Relaxed point defects in LiGa2HgZnNaS6 (C2)

Each is one defect in a periodic cell, named by the atoms that it adds and removes. Nearby atoms may have rearranged, and its site needn't be the most stable one. Unless it was free, the lattice is the bulk crystal's, which may come from another functional.

Zn in place of one S atom (Ga8Hg4Li4Na4S23Zn5, charge -2), relaxed in r2SCAN:
48
Lattice="-2.9213 -8.0559 5.625 2.9213 -8.0559 -5.625 11.6087 0 0.001" pbc="T T T"
S 12.696 -8.23 -4.167
S 7.399 -8.484 -4.133
Na 3.043 -9.383 -2.872
Ga 5.83 -7.2 -2.88
Hg 11.731 -11.925 -2.755
Ga 11.531 -6.883 -2.755
Hg 8.59 -4.148 -2.74
Na 8.987 -9.878 -2.648
S 4.408 -13.536 -1.485
S 9.885 -13.495 -1.463
S 7.137 -5.759 -1.39
S 1.262 -5.553 -1.441
S 10.215 -8.015 -1.339
S 4.229 -3.225 -1.301
S 4.619 -8.203 -1.2
S 7.173 -10.921 -1.098
S 1.497 -10.675 -1.145
S 10.163 -2.911 -1.127
Ga 5.757 -4.387 -0.151
Li 11.081 -15.085 -0.121
Li 5.776 -15.031 0.05
Ga 2.878 -12.301 0.023
Ga 8.608 -12.233 0.034
Zn 11.498 -9.373 0.023
Li 2.844 -6.95 -0.03
Ga 11.595 -4.317 -0.015
Zn 3.198 -1.596 0.012
Zn 8.588 -1.466 -0.042
Li 8.671 -6.882 0.139
Zn 5.882 -9.431 0.215
Zn 1.924 -14.286 0.874
S 7.25 -3.075 1.019
S 1.419 -2.864 1.048
S 10.015 -10.844 1.124
S 4.356 -10.902 1.2
S 7.358 -13.616 1.41
S 4.492 -5.633 1.359
S 1.184 -8.115 1.504
S 10.312 -5.538 1.511
S 7.205 -8.139 1.636
Hg -0.129 -13.088 1.724
Hg 2.956 -4.019 2.678
Ga 5.754 -6.902 2.822
Na 2.778 -9.664 2.893
Ga 0.076 -6.78 2.925
Na 8.977 -9.511 3.119
S 4.457 -8.12 4.2
S -1.164 -7.803 4.617

Zn in place of one S atom (Ga8Hg4Li4Na4S23Zn5, charge +3, atomic moments summing to 0.6 μB), loosely relaxed in r2SCAN:
48
Lattice="-2.9213 -8.0559 5.625 2.9213 -8.0559 -5.625 11.6087 0 0.001" pbc="T T T"
S 7.067 -8.253 -4.329
S 12.966 -8.215 -4.318
Na 8.761 -9.816 -3.004
Na 3.003 -9.747 -2.945
Ga 11.652 -7.096 -2.911
Ga 5.877 -6.997 -2.87
Hg 11.726 -11.9 -2.726
Hg 5.85 -11.968 -2.483
S 7.295 -5.698 -1.627
S 10.409 -8.314 -1.514
S 4.471 -8.086 -1.509
S 4.247 -13.599 -1.415
S 9.83 -13.502 -1.432
S 1.288 -5.761 -1.314
S 10.289 -2.84 -1.254
S 1.546 -10.896 -1.049
S 7.317 -10.727 -0.957
Li 9.051 -6.877 -0.261
Zn 3.121 -4.415 -0.325
Ga 11.551 -4.314 -0.108
Li 5.79 -15.011 -0.002
Li 11.439 -14.737 0.012
Ga 2.99 -12.295 0.024
Zn 5.69 -9.284 -0.007
Zn 8.757 -1.55 -0.027
Ga 8.644 -12.301 0.101
Zn 0.032 -9.438 0.078
Zn 2.429 -0.886 0.051
Li 2.825 -7.329 0.153
Ga 6.473 -5.37 0.438
S 1.684 -3.004 0.865
S 7.313 -3.302 1.01
S 10.137 -10.952 1.16
S 4.306 -10.814 1.19
S 6.935 -7.595 1.322
S 4.334 -5.493 1.321
S 7.408 -13.707 1.423
S 1.697 -13.612 1.41
S 10.341 -5.516 1.382
S 1.259 -8.34 1.695
Na 8.6 -9.352 2.573
Hg 0.058 -12.115 2.744
Hg 5.908 -12.006 2.672
Ga -0.013 -6.86 2.787
Ga 5.662 -6.993 3.119
Na 2.634 -10.13 3.23
S -1.571 -7.812 4.122
S 4.381 -8.351 4.258

Zn in place of one S atom (Ga8Hg4Li4Na4S23Zn5, charge -1, atomic moments summing to 0.6 μB), relaxed in r2SCAN:
48
Lattice="-2.9213 -8.0559 5.625 2.9213 -8.0559 -5.625 11.6087 0 0.001" pbc="T T T"
S 7.238 -8.262 -4.215
S 12.691 -8.261 -4.105
Na 8.842 -9.71 -2.761
Na 2.958 -9.514 -2.785
Hg 8.715 -4.037 -2.806
Hg 11.68 -11.963 -2.712
Ga 5.86 -7.084 -2.747
Ga 11.502 -6.926 -2.71
S 4.433 -13.525 -1.554
S 9.905 -13.561 -1.44
S 1.237 -5.581 -1.411
S 7.133 -5.631 -1.428
S 4.579 -8.171 -1.261
S 10.203 -8.082 -1.294
S 4.206 -3.182 -1.263
S 7.238 -10.928 -1.102
S 10.181 -2.858 -1.108
S 1.486 -10.816 -1.05
Li 11.053 -15.163 -0.087
Ga 5.739 -4.328 -0.105
Li 5.812 -14.962 -0.038
Ga 3.023 -12.339 0.014
Ga 8.652 -12.275 0.05
Li 2.803 -6.941 0.007
Ga 11.596 -4.289 -0.007
Zn 3.096 -1.569 -0.014
Zn 8.58 -1.452 -0.015
Zn 11.485 -9.457 0.074
Zn 5.906 -9.414 0.131
Li 8.673 -6.842 0.103
Zn 1.993 -14.317 0.755
S 7.222 -3.031 1.071
S 1.409 -2.841 1.077
S 10.12 -11.017 1.197
S 4.383 -10.866 1.16
S 7.355 -13.649 1.418
S 4.504 -5.647 1.355
S 1.168 -8.135 1.503
S 10.3 -5.514 1.491
S 7.203 -8.124 1.554
Hg -0.014 -13.273 1.945
Hg 3.019 -3.99 2.647
Ga 5.77 -6.932 2.811
Na 2.771 -9.689 2.874
Ga 0.067 -6.765 2.878
Na 8.959 -9.511 3.014
S 4.462 -8.146 4.181
S -1.206 -7.799 4.564

Zn in place of one Ga atom (Ga7Hg4Li4Na4S24Zn5, charge -1), relaxed in r2SCAN:
48
Lattice="-2.9213 -8.0559 5.625 2.9213 -8.0559 -5.625 11.6087 0 0.001" pbc="T T T"
S 12.901 -8.165 -4.247
S 7.138 -8.125 -4.218
Na 2.909 -9.652 -2.839
Na 8.713 -9.65 -2.809
Ga 5.828 -6.963 -2.815
Ga 11.652 -6.973 -2.815
Hg 2.867 -4.163 -2.753
Hg 8.749 -3.999 -2.784
S 4.202 -13.667 -1.43
S 10.004 -13.67 -1.413
S 4.527 -8.157 -1.422
S 10.329 -8.156 -1.422
S 1.326 -5.678 -1.431
S 7.114 -5.61 -1.425
S 1.454 -10.996 -1.102
S 7.275 -11.005 -1.08
S 4.379 -2.95 -1.108
S 10.151 -2.912 -1.092
Li 5.805 -14.962 -0.006
Li 11.61 -15.013 -0.006
Ga 2.899 -12.396 -0.019
Ga 8.713 -12.398 0.024
Zn -0.001 -9.45 0.003
Zn 5.803 -9.461 0
Li 2.892 -6.944 -0.012
Li 8.714 -6.943 0.005
Zn -0.002 -4.369 0.007
Ga 5.808 -4.341 0.002
Zn 2.914 -1.427 0.04
Zn 8.698 -1.424 -0.038
S 4.343 -11.01 1.088
S 10.168 -11.011 1.111
S 7.241 -2.955 1.113
S 1.47 -2.922 1.099
S 1.607 -13.673 1.412
S 7.408 -13.673 1.43
S 1.281 -8.15 1.419
S 7.083 -8.151 1.413
S 10.274 -5.68 1.434
S 4.498 -5.617 1.42
Na 8.698 -9.652 2.825
Na 2.893 -9.65 2.804
Ga -0.042 -6.97 2.817
Ga 5.786 -6.963 2.814
Hg 8.754 -4.15 2.774
Hg 2.878 -4.002 2.792
S -1.29 -8.173 4.241
S 4.475 -8.13 4.212

Ga in place of one S atom (Ga9Hg4Li4Na4S23Zn4, charge +1), relaxed in r2SCAN:
48
Lattice="-2.9213 -8.0559 5.625 2.9213 -8.0559 -5.625 11.6087 0 0.001" pbc="T T T"
S 12.81 -8.13 -4.152
S 6.591 -7.776 -4.137
Hg 3.528 -5.092 -3.141
Na 3.05 -9.404 -2.892
Na 8.452 -9.33 -2.869
Hg 11.609 -11.996 -2.786
Hg 8.785 -4.083 -2.751
Ga 11.558 -6.953 -2.681
Ga 5.433 -6.758 -2.3
S 4.361 -13.571 -1.659
S 9.975 -13.61 -1.504
S 1.257 -5.569 -1.398
S 10.239 -8.196 -1.339
S 7.074 -5.525 -1.276
S 1.539 -10.788 -1.246
S 4.273 -2.993 -1.17
S 10.168 -2.821 -1.056
S 7.401 -10.93 -0.994
S 4.46 -8.267 -1.033
Ga 3.021 -12.198 -0.299
Li 5.847 -14.832 -0.089
Zn 11.522 -9.578 0.031
Ga 11.599 -4.292 0
Zn 2.845 -1.579 -0.045
Ga 8.816 -12.413 0.093
Li 8.662 -6.967 0.08
Li 2.717 -6.94 0.095
Ga 5.761 -4.167 0.055
Zn 8.586 -1.386 0.07
Zn 5.91 -9.552 0.226
Ga 2.251 -14.362 0.4
S 10.502 -11.379 1.223
S 4.332 -11.055 1.157
S 1.449 -2.952 1.178
S 7.114 -2.786 1.239
S 4.511 -5.626 1.36
S 10.231 -5.531 1.404
S 7.388 -13.672 1.456
S 1.16 -8.224 1.459
S 7.208 -8.228 1.599
Ga 0.006 -6.812 2.692
Na 9.002 -9.856 2.801
Na 2.865 -9.641 2.839
Ga 5.777 -6.949 2.78
Hg 3.198 -3.981 2.78
S 4.479 -8.105 4.211
S -1.295 -7.902 4.37
Li 7.963 -7.502 5.077

Ga in place of one S atom (Ga9Hg4Li4Na4S23Zn4, charge +3), loosely relaxed in r2SCAN:
48
Lattice="-2.9213 -8.0559 5.625 2.9213 -8.0559 -5.625 11.6087 0 0.001" pbc="T T T"
S 7.043 -8.291 -4.385
S 12.983 -8.203 -4.346
Na 8.747 -9.849 -3.053
Na 3.005 -9.677 -2.946
Ga 11.694 -7.061 -2.904
Ga 5.876 -7.027 -2.901
Hg 11.822 -11.83 -2.808
Hg 5.82 -12.016 -2.274
S 10.417 -8.352 -1.596
S 7.328 -5.772 -1.636
S 4.504 -8.107 -1.5
S 1.338 -5.698 -1.46
S 4.202 -13.671 -1.426
S 9.924 -13.448 -1.409
S 10.305 -2.846 -1.274
S 1.598 -10.906 -1.071
S 7.376 -10.704 -0.933
Ga 3.363 -3.888 -0.383
Li 9.071 -6.933 -0.292
Ga 11.595 -4.374 -0.198
Li 5.803 -15.019 0.023
Li 11.51 -14.728 0.016
Ga 2.966 -12.355 0.032
Zn 0.069 -9.406 0.007
Zn 5.655 -9.33 0.018
Li 2.811 -7.11 0.001
Zn 8.792 -1.624 0.036
Zn 2.372 -0.862 0.002
Ga 8.707 -12.297 0.153
Ga 6.448 -5.4 0.409
S 1.619 -2.999 0.893
S 7.329 -3.33 1
S 10.219 -10.918 1.132
S 4.282 -5.274 1.105
S 4.296 -10.872 1.194
S 10.345 -5.528 1.31
S 7.426 -13.705 1.396
S 1.67 -13.636 1.41
S 6.842 -7.583 1.371
S 1.328 -8.268 1.569
Na 8.575 -9.4 2.477
Hg 5.904 -12.032 2.694
Ga -0.024 -6.89 2.679
Hg 0.171 -11.932 2.766
Na 2.638 -9.991 3.16
Ga 5.942 -7.157 3.404
S -1.592 -7.838 4.016
S 4.427 -8.393 4.335

Ga in place of one S atom (Ga9Hg4Li4Na4S23Zn4, charge -1), relaxed in r2SCAN:
48
Lattice="-2.9213 -8.0559 5.625 2.9213 -8.0559 -5.625 11.6087 0 0.001" pbc="T T T"
S 12.913 -8.275 -4.202
S 7.253 -7.732 -4.05
Na 3.143 -9.818 -3.056
Na 8.579 -9.654 -2.896
Ga 11.579 -7.07 -2.846
Hg 8.7 -4.154 -2.779
Hg 11.622 -12.148 -2.654
Ga 5.774 -6.78 -2.687
S 4.518 -8.205 -1.461
S 1.29 -5.774 -1.519
S 9.924 -13.763 -1.43
S 4.159 -13.724 -1.423
S 10.236 -8.208 -1.45
S 7.035 -5.517 -1.253
S 7.169 -11.05 -1.165
S 1.579 -10.947 -1.142
S 10.231 -3 -1.126
Ga 3.762 -2.82 -0.512
Zn 3.214 -0.562 -0.18
Li 5.923 -14.961 -0.064
Ga 8.647 -12.405 -0.071
Zn 11.556 -9.49 -0.057
Ga 11.66 -4.492 -0.12
Ga 2.89 -12.414 0.042
Zn 5.772 -9.504 0.005
Li 2.827 -7.096 -0.033
Li 8.635 -6.984 0.008
Li 11.458 -14.854 0.143
Zn 8.706 -1.574 0.064
Ga 5.616 -4.285 0.16
S 10.129 -11.073 0.945
S 1.723 -3.223 0.858
S 4.302 -11.007 1.171
S 7.272 -3.03 1.245
S 10.273 -5.592 1.346
S 7.404 -13.696 1.388
S 1.553 -13.599 1.465
S 7.135 -8.329 1.458
S 1.203 -8.241 1.467
S 4.478 -5.905 1.479
Ga -0.105 -6.917 2.73
Hg 2.94 -4.355 2.805
Hg 0.066 -11.808 2.942
Na 8.926 -9.729 2.873
Ga 5.786 -7.191 2.854
Na 2.635 -9.898 2.995
S 4.467 -8.385 4.24
S -1.485 -7.829 4.246

Ga in place of one S atom (Ga9Hg4Li4Na4S23Zn4, charge -3), loosely relaxed in r2SCAN:
48
Lattice="-2.9213 -8.0559 5.625 2.9213 -8.0559 -5.625 11.6087 0 0.001" pbc="T T T"
S 7.279 -7.797 -4.224
S 12.853 -8.286 -4.092
Na 8.526 -9.711 -2.87
Na 2.994 -9.872 -2.78
Ga 11.504 -7.082 -2.753
Ga 5.86 -6.909 -2.753
Hg 11.601 -12.217 -2.606
Hg 2.936 -3.857 -2.433
S 4.248 -13.4 -1.65
S 4.617 -8.272 -1.445
S 10.206 -8.341 -1.397
S 1.104 -5.728 -1.374
S 9.968 -13.819 -1.312
S 7.258 -5.803 -1.299
S 9.865 -3.032 -1.28
S 7.152 -11.176 -1.097
S 1.439 -11.018 -0.995
Ga 4.201 -2.885 -0.495
Zn 3.147 -0.787 -0.264
Li 5.848 -14.788 -0.239
Ga 11.38 -4.3 -0.139
Ga 2.909 -12.492 -0.024
Ga 8.657 -12.411 0.01
Zn 5.91 -9.566 0.04
Li 2.926 -7.028 -0.001
Zn 11.493 -9.543 0.099
Li 8.707 -7.187 0.127
Ga 5.904 -4.491 0.053
Zn 8.643 -1.549 0.098
Li -0.07 -14.973 0.226
S 0.933 -2.573 0.544
S 4.216 -10.972 1.099
S 10.091 -11.101 1.153
S 10.184 -5.597 1.34
S 7.293 -3.077 1.292
S 7.375 -13.761 1.402
S 1.216 -8.174 1.447
S 4.669 -5.975 1.432
S 1.638 -13.639 1.511
S 7.24 -8.48 1.601
Hg 3.343 -3.447 1.901
Hg 5.607 -12.287 2.666
Ga 0.009 -6.744 2.722
Na 2.662 -9.815 2.935
Ga 5.852 -7.223 2.867
Na 8.99 -9.835 3.254
S -1.366 -7.726 4.191
S 4.443 -8.318 4.261

Ga in place of one S atom (Ga9Hg4Li4Na4S23Zn4, charge +2, atomic moments summing to 0.6 μB), relaxed in r2SCAN:
48
Lattice="-2.9213 -8.0559 5.625 2.9213 -8.0559 -5.625 11.6087 0 0.001" pbc="T T T"
S 7.045 -8.253 -4.338
S 12.948 -8.238 -4.324
Na 3 -9.751 -2.954
Na 8.766 -9.834 -3.046
Ga 11.659 -7.066 -2.903
Ga 5.839 -6.975 -2.885
Hg 11.74 -11.927 -2.73
Hg 3.003 -3.961 -2.628
Hg 5.813 -11.989 -2.497
S 10.389 -8.344 -1.564
S 7.282 -5.704 -1.637
S 4.478 -8.103 -1.509
S 1.318 -5.743 -1.473
S 4.231 -13.632 -1.422
S 9.857 -13.544 -1.437
S 10.309 -2.884 -1.254
S 1.56 -10.913 -1.062
S 7.333 -10.761 -0.997
Li 9.062 -6.902 -0.283
Ga 11.663 -4.366 -0.178
Ga 3.902 -3.473 -0.181
Zn 8.772 -1.566 -0.055
Li 5.8 -15.05 -0.039
Li 11.445 -14.748 0.027
Ga 2.962 -12.341 0.035
Zn 0.006 -9.453 0.047
Zn 5.718 -9.304 -0.026
Li 2.8 -7.101 0.014
Zn 2.38 -0.826 0.048
Ga 8.695 -12.305 0.084
Ga 6.49 -5.429 0.451
S 1.694 -2.997 0.877
S 7.328 -3.348 1.008
S 10.187 -10.991 1.166
S 4.342 -10.865 1.151
S 6.965 -7.64 1.315
S 10.383 -5.507 1.325
S 7.405 -13.726 1.362
S 1.655 -13.606 1.42
S 4.357 -5.554 1.379
S 1.284 -8.261 1.566
Na 8.606 -9.418 2.555
Hg 5.948 -12.043 2.653
Ga -0.004 -6.86 2.73
Ga 5.592 -6.932 3.044
Na 2.628 -10.052 3.073
S -1.578 -7.816 4.058
S 4.403 -8.375 4.223

Ga in place of one S atom (Ga9Hg4Li4Na4S23Zn4, charge -2, atomic moments summing to 0.6 μB), relaxed in r2SCAN:
48
Lattice="-2.9213 -8.0559 5.625 2.9213 -8.0559 -5.625 11.6087 0 0.001" pbc="T T T"
S 12.887 -8.297 -4.188
S 7.33 -7.657 -4.151
Na 3.049 -9.836 -2.915
Na 8.509 -9.667 -2.935
Ga 11.541 -7.113 -2.822
Hg 11.633 -12.187 -2.657
Ga 5.831 -6.8 -2.74
Hg 2.995 -3.812 -2.49
S 4.246 -13.471 -1.615
S 4.589 -8.223 -1.491
S 1.186 -5.797 -1.454
S 9.937 -13.792 -1.383
S 10.217 -8.309 -1.447
S 7.147 -5.63 -1.279
S 10.051 -3.026 -1.208
S 7.221 -11.06 -1.061
S 1.499 -10.974 -1.08
Ga 3.875 -2.877 -0.317
Li 5.896 -14.795 -0.22
Zn 3.212 -0.632 -0.157
Ga 11.458 -4.478 -0.144
Ga 2.927 -12.44 -0.031
Ga 8.686 -12.417 -0.001
Zn 5.823 -9.503 0.031
Zn 11.516 -9.523 0.028
Li 2.85 -7.11 -0.025
Li 8.64 -7.127 0.033
Ga 5.726 -4.424 0.133
Zn 8.653 -1.588 0.072
Li 11.504 -14.874 0.182
S 1.278 -2.976 0.678
S 10.155 -11.116 1.085
S 4.245 -10.954 1.128
S 10.181 -5.674 1.338
S 7.262 -3.072 1.267
S 7.399 -13.732 1.394
S 1.609 -13.574 1.477
S 7.185 -8.412 1.549
S 1.209 -8.237 1.484
S 4.546 -6 1.459
Hg 3.257 -3.775 2.296
Hg 5.7 -12.21 2.717
Ga -0.016 -6.816 2.747
Ga 5.802 -7.228 2.881
Na 2.6 -9.934 3.021
Na 8.984 -9.767 3.049
S 4.426 -8.374 4.258
S -1.386 -7.772 4.256

Ga in place of one Na atom (Ga9Hg4Li4Na3S24Zn4, charge +2), loosely relaxed in r2SCAN:
48
Lattice="-2.9213 -8.0559 5.625 2.9213 -8.0559 -5.625 11.6087 0 0.001" pbc="T T T"
S 7.079 -8.117 -4.206
S 13.084 -8.276 -4.047
Ga 5.729 -6.894 -2.942
Ga 2.915 -9.581 -2.819
Na 8.725 -9.611 -2.822
Hg 8.723 -4.196 -2.806
Ga 11.714 -6.889 -2.687
S 4.356 -8.276 -1.584
S 4.213 -13.72 -1.425
S 10.043 -13.706 -1.425
S 10.359 -8.113 -1.428
S 6.971 -5.635 -1.443
S 1.636 -10.85 -1.339
S 1.369 -5.518 -1.311
S 7.287 -10.995 -1.098
S 10.197 -2.953 -1.146
S 4.253 -2.928 -0.98
Li 0.044 -15.017 -0.051
Ga 2.967 -12.365 -0.064
Li 8.662 -6.938 -0.055
Li 5.844 -14.995 0.044
Ga 8.763 -12.377 -0.022
Zn 5.751 -9.558 0
Zn 0.058 -9.37 -0.042
Li 2.863 -6.96 0.04
Ga 5.752 -4.325 0.028
Zn 8.762 -1.508 0
Zn 2.84 -1.321 0.041
Ga 11.549 -4.31 0.066
S 10.271 -10.989 0.986
S 4.33 -11.018 1.143
S 7.245 -2.958 1.101
S 1.54 -13.577 1.309
S 7.003 -8.141 1.301
S 1.278 -2.806 1.345
S 7.54 -13.691 1.441
S 1.344 -8.205 1.449
S 4.471 -5.656 1.426
S 10.298 -5.67 1.416
Na 8.676 -9.665 2.647
Hg -0.001 -11.995 2.816
Ga -0.006 -7.03 2.807
Ga 5.798 -7.005 2.815
Hg 8.662 -4.2 2.763
Hg 2.955 -4.207 2.886
Na 2.921 -9.672 2.966
S -1.353 -8.204 4.168
S 4.589 -8.147 4.323

Ga in place of one Li atom (Ga9Hg4Li3Na4S24Zn4, charge +2), loosely relaxed in r2SCAN:
48
Lattice="-2.9213 -8.0559 5.625 2.9213 -8.0559 -5.625 11.6087 0 0.001" pbc="T T T"
S 13.079 -8.105 -4.323
S 7.028 -8.113 -4.235
Na 8.662 -9.626 -2.859
Na 2.943 -9.68 -2.788
Ga 5.736 -7.025 -2.781
Ga 11.701 -6.908 -2.82
Hg 8.71 -4.134 -2.835
Hg 2.828 -3.956 -2.704
S 10.413 -8.197 -1.536
S 7.03 -5.602 -1.481
S 4.146 -13.701 -1.407
S 10.161 -13.676 -1.37
S 4.475 -8.172 -1.354
S 1.367 -5.651 -1.379
S 1.442 -10.974 -1.097
S 7.294 -11.035 -1.102
S 10.191 -3.015 -1.136
S 4.352 -2.895 -1.067
Li 8.702 -6.978 -0.139
Zn 8.755 -1.47 -0.115
Li 5.804 -15.014 -0.009
Ga 11.609 -14.939 -0.008
Ga 2.876 -12.376 -0.043
Ga 8.73 -12.372 0.047
Zn 5.802 -9.51 0.001
Zn 11.607 -9.421 0.001
Ga 11.607 -4.396 0.001
Ga 5.802 -4.33 -0.001
Li 2.902 -6.98 0.126
Zn 2.847 -1.473 0.113
S 4.32 -11.044 1.105
S 10.174 -10.983 1.104
S 1.42 -3.022 1.14
S 7.258 -2.897 1.066
S 7.135 -8.17 1.346
S 1.442 -13.682 1.371
S 7.462 -13.709 1.403
S 10.231 -5.647 1.375
S 1.188 -8.186 1.531
S 4.575 -5.607 1.474
Hg 8.783 -3.94 2.714
Na 8.658 -9.685 2.782
Na 2.935 -9.627 2.844
Ga 5.876 -7.023 2.775
Ga -0.097 -6.896 2.817
Hg 2.91 -4.133 2.843
S 4.579 -8.117 4.22
S -1.472 -8.108 4.309

Ga in place of one Li atom (Ga9Hg4Li3Na4S24Zn4, charge +1, atomic moments summing to 0.7 μB), relaxed in r2SCAN:
48
Lattice="-2.9213 -8.0559 5.625 2.9213 -8.0559 -5.625 11.6087 0 0.001" pbc="T T T"
S 12.932 -8.191 -4.221
S 7.084 -8.143 -4.225
Na 2.942 -9.683 -2.781
Na 8.692 -9.652 -2.831
Ga 5.823 -6.996 -2.775
Ga 11.622 -6.946 -2.799
Hg 8.712 -4.123 -2.83
Hg 2.844 -4.013 -2.763
S 10 -13.624 -1.462
S 4.182 -13.691 -1.403
S 10.335 -8.171 -1.444
S 4.501 -8.145 -1.39
S 1.318 -5.636 -1.411
S 7.111 -5.62 -1.419
S 1.452 -10.995 -1.084
S 7.249 -10.992 -1.1
S 10.176 -2.982 -1.117
S 4.365 -2.935 -1.102
Zn 8.705 -1.465 -0.064
Li 5.803 -15.017 -0.003
Ga 11.608 -14.981 -0.011
Ga 2.913 -12.367 -0.004
Ga 8.683 -12.365 0.006
Zn 0.001 -9.439 -0.002
Zn 5.803 -9.449 0.006
Li 8.708 -6.956 -0.033
Li 2.906 -6.947 0.028
Ga 11.604 -4.366 0.001
Ga 5.8 -4.346 -0.01
Zn 2.911 -1.471 0.062
S 4.352 -10.999 1.107
S 10.152 -10.996 1.081
S 1.433 -2.986 1.115
S 7.237 -2.938 1.083
S 7.424 -13.695 1.404
S 1.274 -8.157 1.429
S 7.109 -8.139 1.391
S 4.501 -5.609 1.417
S 10.282 -5.636 1.409
S 1.602 -13.64 1.46
Na 8.666 -9.679 2.78
Na 2.912 -9.633 2.825
Ga 5.788 -6.985 2.774
Ga -0.012 -6.941 2.794
Hg 2.893 -4.119 2.836
Hg 8.75 -4.003 2.758
S -1.311 -8.199 4.215
S 4.53 -8.138 4.222

Ga in place of one Hg atom (Ga9Hg3Li4Na4S24Zn4, charge +1), loosely relaxed in r2SCAN:
48
Lattice="-2.9213 -8.0559 5.625 2.9213 -8.0559 -5.625 11.6087 0 0.001" pbc="T T T"
S 7.047 -8.152 -4.265
S 12.928 -8.193 -4.244
Na 2.909 -9.693 -2.821
Na 8.716 -9.598 -2.818
Ga 5.779 -7.02 -2.795
Ga 11.653 -7.016 -2.841
Ga 2.913 -4.299 -2.816
Hg 8.719 -4.099 -2.809
Hg 5.878 -12.134 -2.711
S 1.425 -5.572 -1.525
S 7.085 -5.646 -1.451
S 4.165 -13.63 -1.377
S 10.022 -13.65 -1.428
S 4.504 -8.199 -1.394
S 10.389 -8.153 -1.373
S 4.166 -3.101 -1.3
S 1.403 -11.011 -1.123
S 10.198 -2.937 -1.135
S 7.353 -10.978 -1
Ga 5.744 -4.378 -0.076
Zn 2.831 -1.405 -0.058
Li 5.787 -14.976 -0.002
Li 11.573 -15.002 -0.028
Ga 2.85 -12.339 0.013
Zn 5.804 -9.465 0.046
Li 2.933 -6.947 0.008
Li 8.721 -6.922 -0.016
Ga 0.051 -4.283 -0.016
Zn 8.703 -1.408 -0.047
Ga 8.763 -12.434 0.069
Zn 0.07 -9.458 0.053
S 7.159 -2.927 0.998
S 4.316 -10.998 1.136
S 1.503 -2.963 1.121
S 10.344 -11.159 1.297
S 7.42 -13.701 1.442
S 1.316 -8.096 1.428
S 7.097 -8.116 1.401
S 4.484 -5.598 1.415
S 10.34 -5.577 1.369
S 1.469 -13.634 1.51
Hg 8.64 -4.071 2.713
Na 8.722 -9.634 2.755
Ga 5.794 -6.952 2.806
Ga -0.01 -6.919 2.807
Na 2.865 -9.635 2.864
S -1.332 -8.101 4.185
S 4.494 -8.118 4.212

Ga in place of one Hg atom (Ga9Hg3Li4Na4S24Zn4, charge -1), relaxed in r2SCAN:
48
Lattice="-2.9213 -8.0559 5.625 2.9213 -8.0559 -5.625 11.6087 0 0.001" pbc="T T T"
S 12.949 -8.128 -4.246
S 7.072 -8.078 -4.138
Ga 11.669 -6.877 -2.882
Na 2.911 -9.641 -2.812
Na 8.715 -9.627 -2.811
Hg 8.718 -4.138 -2.807
Ga 5.772 -6.891 -2.745
S 1.359 -5.49 -1.551
S 9.979 -13.741 -1.452
S 10.362 -8.068 -1.497
S 4.18 -13.737 -1.404
S 4.486 -8.133 -1.383
S 7.111 -11.034 -1.278
S 7.127 -5.612 -1.326
S 1.524 -11.014 -1.058
S 10.152 -2.973 -1.11
S 4.518 -2.914 -0.819
Ga 8.597 -12.369 -0.183
Zn 11.55 -9.461 -0.077
Li 2.864 -6.877 -0.059
Ga 11.612 -4.386 -0.069
Li 5.794 -15.062 -0.002
Li 0.038 -14.941 0.039
Zn 5.787 -9.499 -0.039
Li 8.711 -7.011 -0.008
Zn 8.723 -1.438 0.042
Ga 2.905 -12.448 0.062
Zn 2.955 -1.406 0.064
Ga 5.903 -4.314 0.18
S 9.959 -10.942 0.809
S 4.359 -11.035 1.113
S 1.375 -2.951 1.057
S 7.382 -13.666 1.323
S 7.395 -2.981 1.271
S 1.277 -8.189 1.364
S 7.093 -8.246 1.407
S 4.527 -5.689 1.449
S 10.336 -5.685 1.387
S 1.556 -13.578 1.528
Hg 2.772 -4.183 2.697
Ga 0.014 -11.624 2.767
Na 2.822 -9.747 2.832
Na 8.755 -9.736 2.802
Ga 5.789 -7.073 2.814
Ga -0.005 -7.035 2.804
Hg 8.825 -4.194 2.915
S -1.295 -8.182 4.243
S 4.488 -8.249 4.22

Ga in place of one Zn atom (Ga9Hg4Li4Na4S24Zn3, charge +1), loosely relaxed in r2SCAN:
48
Lattice="-2.9213 -8.0559 5.625 2.9213 -8.0559 -5.625 11.6087 0 0.001" pbc="T T T"
S 12.923 -8.163 -4.219
S 7.117 -8.116 -4.227
Na 2.936 -9.651 -2.832
Na 8.683 -9.652 -2.828
Ga 5.813 -6.968 -2.813
Ga 11.665 -6.959 -2.829
Hg 2.975 -4.131 -2.751
Hg 8.702 -4.077 -2.795
S 4.172 -13.653 -1.449
S 10.021 -13.676 -1.412
S 10.371 -8.214 -1.391
S 4.515 -8.148 -1.417
S 1.304 -5.617 -1.409
S 7.103 -5.619 -1.419
S 1.423 -10.977 -1.117
S 7.265 -10.998 -1.085
S 4.38 -2.918 -1.088
S 10.155 -2.937 -1.091
Li 5.801 -14.956 -0.007
Li 11.605 -15.017 -0.011
Ga 2.896 -12.398 0.022
Ga 8.708 -12.396 -0.025
Ga 11.607 -9.521 -0.001
Zn 5.797 -9.443 0.001
Li 2.914 -6.945 -0.02
Li 8.681 -6.942 0.008
Ga 5.801 -4.338 0
Ga 11.606 -4.312 0
Zn 2.911 -1.385 0.007
Zn 8.693 -1.385 -0.011
S 4.345 -11.01 1.088
S 10.191 -10.987 1.113
S 1.46 -2.947 1.088
S 7.234 -2.926 1.086
S 1.578 -13.681 1.403
S 7.43 -13.656 1.439
S 1.24 -8.208 1.377
S 7.086 -8.143 1.406
S 4.494 -5.621 1.411
S 10.297 -5.621 1.401
Na 8.668 -9.652 2.812
Na 2.924 -9.649 2.818
Ga -0.059 -6.96 2.82
Ga 5.79 -6.964 2.806
Hg 2.915 -4.073 2.804
Hg 8.641 -4.123 2.761
S -1.317 -8.169 4.204
S 4.489 -8.116 4.22
